Relaxed crystal structures

Zr4ZnGa3 (Pmm2), relaxed in r2SCAN:
{"group": "Pmm2", "cell": {"a": 3.81, "b": 3.937, "c": 10.251}, "sites": [["Zr", "1a", 0, 0, 0], ["Zr", "1b", 0, 0.5, 0.4998], ["Zr", "1c", 0.5, 0, 0.2872], ["Zr", "1d", 0.5, 0.5, 0.7875], ["Zn", "1a", 0, 0, 0.7226], ["Ga", "1b", 0, 0.5, 0.224], ["Ga", "1c", 0.5, 0, 0.5643], ["Ga", "1d", 0.5, 0.5, 0.0636]]}

Zr4ZnGa3 (Imm2), relaxed in r2SCAN:
{"group": "Imm2", "cell": {"a": 3.806, "b": 3.923, "c": 20.552}, "sites": [["Zn", "2a", 0, 0, 0], ["Zr", "2a", 0, 0, 0.5347], ["Zr", "2a", 0, 0, 0.1392], ["Ga", "2a", 0, 0, 0.6716], ["Ga", "2b", 0, 0.5, 0.2513], ["Zr", "2b", 0, 0.5, 0.7835], ["Zr", "2b", 0, 0.5, 0.3883], ["Ga", "2b", 0, 0.5, 0.9221]]}

HfZr5Zn4 (P4/mmm), relaxed in r2SCAN:
{"group": "P4/mmm", "cell": {"a": 3.293, "c": 17.824}, "sites": [["Hf", "1a", 0, 0, 0], ["Zr", "1d", 0.5, 0.5, 0.5], ["Zr", "2h", 0.5, 0.5, 0.118], ["Zr", "2h", 0.5, 0.5, 0.3103], ["Zn", "2g", 0, 0, 0.2155], ["Zn", "2g", 0, 0, 0.4055]]}

HfZr5Zn4 (P4mm), relaxed in r2SCAN:
{"group": "P4mm", "cell": {"a": 3.282, "c": 18.059}, "sites": [["Zr", "1a", 0, 0, 0], ["Zn", "1b", 0.5, 0.5, 0.0956], ["Hf", "1a", 0, 0, 0.1905], ["Zr", "1b", 0.5, 0.5, 0.3041], ["Zn", "1a", 0, 0, 0.4033], ["Zr", "1b", 0.5, 0.5, 0.4979], ["Zn", "1a", 0, 0, 0.5927], ["Zr", "1b", 0.5, 0.5, 0.691], ["Zr", "1a", 0, 0, 0.8075], ["Zn", "1b", 0.5, 0.5, 0.9056]]}

Zr6ZnPb2 (P-62m), relaxed in r2SCAN:
{"group": "P-62m", "cell": {"a": 7.827, "c": 3.848}, "sites": [["Zr", "3f", 0.3949, 0, 0], ["Zr", "3g", 0.7567, 0, 0.5], ["Zn", "1a", 0, 0, 0], ["Pb", "2d", "1/3", "2/3", 0.5]]}
